Relaxed structures: I-42d CuInTe2(001) on C2/c Li3TaO4(001)

1 cell of CuInTe2(001) on 1 of Li3TaO4(001), with [010] along [1-10]; the film is strained by −3.7% and −4.0% in the plane and +5.0% along its normal. The learned potential PET-MAD placed the film on the substrate, for up to three pairs of terminations. DFT then relaxed up to 6 Å on each side of the interface, with the rest of the substrate held and the rest of the film rigid, and the same atoms of each slab alone.

The interface (8 Cu, 8 In, 30 Li, 40 O, 10 Ta and 16 Te atoms), relaxed in r2SCAN+rVV10:
112
Lattice="5.9714 0 0 -0.0198 5.9714 0 0 0 60.48" pbc="T T F"
O 2.512 0.967 6.9
O 5.022 3.635 6.856
Li 0.892 2.075 7.06
Li 0.328 5.115 7.137
Li 3.65 5.215 7.107
O 5.27 0.812 7.265
Ta 3.943 2.138 7.329
O 2.321 3.66 7.343
Li 2.145 0.743 9.181
O 3.717 2.321 9.211
Ta 2.016 3.764 9.24
O 0.756 5.145 9.199
Li 5.519 0.715 9.281
O 0.841 2.291 9.335
Li 5.196 3.753 9.425
O 3.627 5.139 9.371
O 2.339 3.819 11.237
O 5.167 0.674 11.278
Li 0.757 1.998 11.324
Li 3.7 2.259 11.277
Ta 3.711 5.429 11.334
O 2.316 0.697 11.393
O 5.144 3.833 11.433
Li 0.726 5.319 11.442
O 0.669 2.297 13.34
Li 2.236 3.648 13.307
O 3.798 5.127 13.297
Li 2.231 1.005 13.395
O 3.792 2.3 13.443
Ta 5.217 3.532 13.387
Li 5.233 0.734 13.49
O 0.639 5.145 13.486
Li 3.733 5.22 15.349
O 2.183 0.684 15.396
Li 3.472 2.25 15.444
O 5.298 3.829 15.353
O 5.327 0.669 15.542
Li 0.829 2.236 15.532
O 2.175 3.807 15.499
Ta 0.935 5.227 15.452
Li 5.127 3.74 17.422
O 0.63 5.307 17.413
Ta 5.021 0.749 17.503
O 3.781 2.169 17.455
Li 2.484 3.726 17.51
Li 2.223 0.756 17.606
O 0.658 2.147 17.601
O 3.774 5.292 17.559
O 5.318 0.831 19.468
O 2.164 3.676 19.511
Li 0.723 5.242 19.464
Li 3.72 2.328 19.648
Ta 0.74 2.444 19.567
O 5.287 3.679 19.614
Li 3.725 4.971 19.559
O 2.158 0.849 19.657
Li 5.234 0.655 21.53
O 0.815 2.144 21.524
Ta 2.243 0.548 21.618
Li 5.211 3.974 21.631
O 3.641 5.277 21.581
O 3.622 2.159 21.721
Li 2.247 3.716 21.692
O 0.802 5.286 21.675
O 2.305 0.85 23.58
Li 0.772 2.261 23.552
O 5.169 3.648 23.639
O 5.19 0.802 23.737
Ta 3.949 2.206 23.707
Li 0.523 5.245 23.694
Li 3.816 5.202 23.729
O 2.287 3.644 23.818
O 3.642 2.27 25.606
Li 2.177 0.809 25.72
Ta 2.168 3.886 25.742
O 0.819 5.186 25.729
Li 5.183 0.45 25.768
Li 5.237 3.771 25.794
O 3.652 5.135 25.777
O 0.916 2.451 26.183
In 0.231 2.123 28.411
Te 3.532 4.064 28.414
Cu 4.627 0.19 29.58
Te 3.135 2.005 30.452
Te 0.579 4.898 30.537
Cu 1.708 0.436 32.213
In 4.836 3.527 32.186
Te 0.606 2.067 33.81
Te 3.155 5.061 33.811
In 4.877 0.578 35.445
Cu 1.88 3.563 35.44
Te 3.374 2.278 37.068
Te 0.379 4.838 37.069
In 1.884 0.574 38.704
Cu 4.86 3.559 38.698
Te 0.18 2.076 40.326
Te 3.582 5.053 40.325
Cu 4.876 0.578 41.955
In 1.882 3.563 41.961
Te 3.375 1.853 43.584
Te 0.378 5.264 43.583
Cu 1.884 0.573 45.213
In 4.86 3.559 45.219
Te 0.606 2.067 46.841
Te 3.155 5.061 46.841
In 4.878 0.536 48.464
Cu 1.904 3.574 48.484
Te 3.44 2.286 50.102
Te 0.398 4.842 50.132
In 1.416 1.033 51.577
Cu 5.306 3.042 51.664
Te 0.469 2.266 53.716

The strained slab of I-42d CuInTe2(001) alone (8 Cu, 8 In and 16 Te atoms), relaxed in r2SCAN+rVV10:
32
Lattice="5.9714 0 0 -0.0198 5.9714 0 0 0 40.32" pbc="T T F"
Te 3.364 5.168 6.788
Cu 4.443 0.02 8.867
In 2.342 3.967 8.901
Te 3.369 1.812 10.366
Te 0.326 5.217 10.403
Cu 1.879 0.531 12.009
In 4.869 3.466 12.042
Te 0.625 2.018 13.643
Te 3.175 5.013 13.644
In 4.897 0.529 15.278
Cu 1.9 3.515 15.273
Te 3.393 2.229 16.901
Te 0.399 4.79 16.902
In 1.904 0.525 18.537
Cu 4.88 3.51 18.531
Te 0.199 2.027 20.159
Te 3.601 5.004 20.158
Cu 4.896 0.529 21.788
In 1.901 3.515 21.794
Te 3.394 1.804 23.417
Te 0.398 5.215 23.416
Cu 1.904 0.525 25.046
In 4.88 3.511 25.052
Te 0.625 2.018 26.674
Te 3.175 5.013 26.674
In 4.897 0.487 28.297
Cu 1.924 3.525 28.317
Te 3.46 2.238 29.935
Te 0.417 4.793 29.965
In 1.436 0.984 31.41
Cu 5.326 2.994 31.497
Te 0.488 2.217 33.55

The interface (8 Cu, 8 In, 30 Li, 40 O, 10 Ta and 16 Te atoms), relaxed in r2SCAN+rVV10:
112
Lattice="5.9714 0 0 -0.0198 5.9714 0 0 0 64" pbc="T T F"
O 3.631 5.465 7.777
O 0.967 1.978 7.852
Li 5.227 0.831 7.983
Li 2.076 3.593 8.072
Li 5.08 4.143 8.083
O 0.797 5.197 8.216
Ta 2.146 0.547 8.273
O 3.642 2.212 8.293
Li 0.748 2.277 10.105
O 2.333 0.769 10.156
Ta 3.948 2.307 10.189
O 5.16 3.726 10.152
Li 0.451 5.229 10.226
O 5.179 0.869 10.273
O 2.318 3.642 10.321
Li 3.829 5.284 10.399
Li 2.15 0.758 12.225
O 3.622 2.334 12.185
O 0.794 5.15 12.229
Li 5.468 0.767 12.277
O 0.797 2.309 12.347
Ta 2.029 3.725 12.281
Li 5.204 3.742 12.395
O 3.643 5.137 12.385
Li 3.721 2.259 14.242
O 2.324 3.819 14.247
O 5.162 0.693 14.29
Li 0.752 1.988 14.338
Ta 3.718 5.433 14.346
O 2.313 0.696 14.393
O 5.136 3.837 14.435
Li 0.727 5.316 14.426
O 0.669 2.297 16.349
Li 2.236 3.648 16.316
O 3.798 5.127 16.306
Li 2.231 1.005 16.404
Ta 5.217 3.532 16.396
Li 5.233 0.734 16.5
O 3.792 2.3 16.452
O 0.639 5.145 16.495
O 2.183 0.684 18.405
O 5.298 3.829 18.362
Li 3.733 5.22 18.358
Li 0.829 2.236 18.541
Li 3.472 2.25 18.453
O 2.175 3.807 18.508
Ta 0.935 5.227 18.461
O 5.327 0.669 18.551
Li 5.127 3.74 20.431
O 0.63 5.307 20.422
Ta 5.021 0.749 20.512
O 3.781 2.169 20.465
Li 2.484 3.726 20.519
Li 2.223 0.756 20.615
O 0.658 2.147 20.61
O 3.774 5.292 20.568
O 5.313 0.83 22.476
O 2.158 3.678 22.52
Li 0.712 5.24 22.472
Li 3.72 2.323 22.639
Ta 0.744 2.442 22.575
O 5.289 3.675 22.627
Li 3.709 4.984 22.581
O 2.151 0.856 22.679
O 0.825 2.149 24.542
Li 5.187 0.668 24.563
Li 5.198 4 24.626
O 3.606 5.281 24.584
Ta 2.185 0.53 24.66
O 3.679 2.166 24.718
Li 2.196 3.722 24.741
O 0.758 5.274 24.701
O 2.288 0.837 26.575
Ta 3.853 2.346 26.615
O 5.183 3.666 26.646
Li 0.816 2.36 26.66
Li 3.689 5.201 26.734
Li 0.421 5.26 26.739
O 5.048 0.803 26.859
O 2.409 3.559 26.864
Te 4.673 1.474 29.523
Cu 3.181 1.131 31.515
In 5.133 3.078 31.642
Te 1.322 1.903 33.055
Te 4.222 5.285 33.061
Cu 5.791 0.578 34.67
In 2.754 3.602 34.731
Te 4.446 2.051 36.319
Te 1.025 5.046 36.318
Cu 5.721 3.55 37.948
In 2.744 0.564 37.953
Te 1.251 2.274 39.577
Te 4.228 4.835 39.576
In 5.737 0.568 41.212
Cu 2.742 3.554 41.206
Te 4.02 2.06 42.833
Te 1.451 5.037 42.834
Cu 2.746 0.564 44.463
In 5.72 3.55 44.469
Te 1.252 1.849 46.091
Te 4.227 5.26 46.092
Cu 5.737 0.568 47.721
In 2.742 3.554 47.727
Te 4.446 2.051 49.349
Te 1.025 5.046 49.349
In 2.744 0.606 50.972
Cu 5.697 3.539 50.992
Te 1.233 2.271 52.64
Te 4.162 4.827 52.61
In 0.234 0.109 54.086
Cu 2.295 4.071 54.172
Te 1.162 4.847 56.224
